Relaxed point defects in MgBa2H6 (R-3m)

Each is one defect in a periodic cell, named by the atoms that it adds and removes. Nearby atoms may have rearranged, and its site needn't be the most stable one. Unless it was free, the lattice is the bulk crystal's, which may come from another functional.

Cs in place of one Ba atom (Ba11CsH36Mg6, charge -1), loosely relaxed in r2SCAN+rVV10:
54
Lattice="-2.8454 -1.6428 -9.0612 -8.5363 -4.9284 0 -8.5363 4.9284 0" pbc="T T T"
Ba -11.369 -3.296 -7.967
Cs -14.225 1.643 -7.97
Ba -8.542 1.656 -7.97
H -9.877 -5.703 -7.901
H -14.228 -3.365 -7.908
H -8.672 -3.319 -7.88
H -15.746 -0.924 -7.881
H -12.694 -0.924 -7.876
H -10.027 -0.784 -7.908
H -7.147 -0.675 -7.876
H -4.228 -0.677 -7.877
H -11.237 1.604 -7.875
Mg -14.225 -1.679 -6.96
Mg -8.567 -1.624 -6.959
Mg -2.807 -1.621 -6.962
H -11.324 -5.002 -5.768
H -15.552 -2.482 -5.766
H -12.897 -2.482 -5.774
H -9.925 -2.373 -5.764
H -8.598 -0.07 -5.775
H -9.991 2.553 -5.769
Ba -8.492 -4.9 -5.683
H -7.299 -2.356 -5.702
H -14.227 -0.216 -5.702
Ba -11.417 0.021 -5.669
Ba -5.69 -0.044 -5.669
H -12.611 2.574 -5.697
Ba -14.226 -1.658 -3.431
Ba -8.548 -1.634 -3.436
Ba -2.827 -1.633 -3.439
H -9.848 -4.137 -3.304
H -7.166 -4.138 -3.295
H -11.38 -1.577 -3.279
H -5.714 -1.544 -3.302
H -10.04 0.748 -3.309
H -12.73 0.751 -3.303
H -7.054 0.79 -3.282
H -4.372 0.787 -3.31
H -8.507 3.395 -3.303
Mg -8.498 -4.906 -2.123
Mg -11.389 -0.025 -2.125
Mg -5.717 0.006 -2.126
H -4.254 -0.829 -1.259
H -11.38 1.66 -1.259
H -8.519 -3.212 -1.186
H -12.86 -0.875 -1.188
H -9.92 -0.861 -1.178
H -15.579 -0.844 -1.185
H -7.187 -0.846 -1.189
H -5.703 1.696 -1.178
H -9.954 4.108 -1.248
Ba -11.371 -3.346 -1.05
Ba -14.182 1.666 -1.065
Ba -8.576 1.677 -1.049

Cs in place of one Ba atom (Ba11CsH36Mg6, charge +1), loosely relaxed in r2SCAN+rVV10:
54
Lattice="-2.8454 -1.6428 -9.0612 -8.5363 -4.9284 0 -8.5363 4.9284 0" pbc="T T T"
Ba -5.849 -3.318 -8.053
Mg -2.916 -1.411 -8.087
Ba -8.503 1.593 -8.075
Ba -11.454 -3.094 -7.991
H -18.186 -0.939 -7.973
H -14.273 -3.304 -7.896
H -8.636 -3.31 -7.892
H -4.704 -0.941 -7.911
H -15.751 -0.756 -7.888
H -7.152 -0.76 -7.899
H -12.807 -0.743 -7.859
H -10.087 -0.746 -7.878
H -11.465 1.717 -7.571
Mg -14.317 -1.595 -6.962
Mg -8.582 -1.608 -6.972
H -11.408 -5.249 -6.319
H -15.671 -2.41 -5.793
H -12.973 -2.382 -5.782
H -9.934 -2.383 -5.782
H -7.227 -2.416 -5.812
H -8.597 -0.079 -5.764
H -14.277 -0.031 -5.786
Ba -8.625 -4.841 -5.664
H -9.879 2.372 -5.703
Ba -5.749 0.074 -5.641
Ba -11.438 -0.134 -5.533
H -9.183 2.196 -5.402
Cs -2.98 -1.624 -3.584
Ba -14.3 -1.625 -3.398
Ba -8.58 -1.599 -3.418
H -11.437 -1.594 -3.263
H -5.892 -1.481 -3.32
H -12.808 0.641 -3.297
H -10.071 0.66 -3.289
H -7.166 0.827 -3.272
H -4.528 0.899 -3.302
H -8.5 3.427 -3.301
H -7.229 -4.076 -3.204
H -9.855 -4.007 -3.193
Mg -8.573 -4.917 -2.141
Mg -11.441 -0.036 -2.091
Mg -5.8 0.035 -2.117
H -12.928 -0.89 -1.177
H -9.965 -0.892 -1.155
H -7.269 -0.843 -1.175
Ba -8.653 1.664 -1.151
H -5.819 1.728 -1.17
Ba -11.483 -3.317 -1.136
Ba -5.68 -3.245 -1.132
H -4.359 -0.801 -1.131
H -11.447 1.632 -1.118
H -15.736 -0.831 -1.044
H -9.878 4.149 -0.928
H -8.591 -3.445 -0.751

Cs in place of one Ba atom (Ba11CsH36Mg6, atomic moments summing to 0.3 μB), loosely relaxed in r2SCAN+rVV10:
54
Lattice="-2.8454 -1.6428 -9.0612 -8.5363 -4.9284 0 -8.5363 4.9284 0" pbc="T T T"
Ba -11.363 -3.361 -8.012
Cs -14.264 1.593 -8.021
Ba -8.596 1.564 -8.022
H -14.298 -3.509 -7.905
H -8.703 -3.389 -7.893
H -12.753 -0.924 -7.855
H -18.459 -0.829 -7.918
H -10.04 -0.846 -7.933
H -7.158 -0.739 -7.9
H -4.259 -0.741 -7.891
H -11.272 1.524 -7.895
H -15.781 -0.97 -7.822
Mg -14.239 -1.825 -7.168
Mg -8.566 -1.687 -6.996
Mg -11.387 3.224 -6.994
H -11.369 -5.072 -5.793
H -13.037 -2.389 -5.777
H -9.942 -2.422 -5.794
H -8.591 -0.122 -5.8
H -10.01 2.489 -5.804
Ba -8.657 -4.921 -5.669
H -7.317 -2.441 -5.721
Ba -5.691 -0.146 -5.663
Ba -11.285 -0.044 -5.674
H -12.651 2.484 -5.71
H -14.211 0.114 -5.493
H -13.936 0.574 -4.925
Ba -14.25 -1.775 -3.381
Ba -8.57 -1.703 -3.43
H -12.782 0.653 -3.355
Ba -11.39 3.233 -3.432
H -9.88 -4.201 -3.312
H -11.409 -1.647 -3.29
H -5.736 -1.628 -3.314
H -15.717 0.703 -3.319
H -10.068 0.68 -3.318
H -7.068 0.716 -3.31
H -4.397 0.711 -3.326
H -8.537 3.319 -3.315
Mg -17.06 -0.052 -2.14
Mg -11.415 -0.106 -2.142
Mg -5.738 -0.071 -2.134
H -4.278 -0.905 -1.268
H -11.425 1.573 -1.272
H -9.984 4.04 -1.26
H -8.533 -3.283 -1.201
H -15.605 -0.911 -1.195
H -12.879 -0.927 -1.173
H -9.95 -0.918 -1.16
H -7.213 -0.917 -1.204
H -5.736 1.634 -1.205
Ba -11.393 -3.429 -1.088
Ba -14.204 1.614 -1.081
Ba -8.619 1.605 -1.09
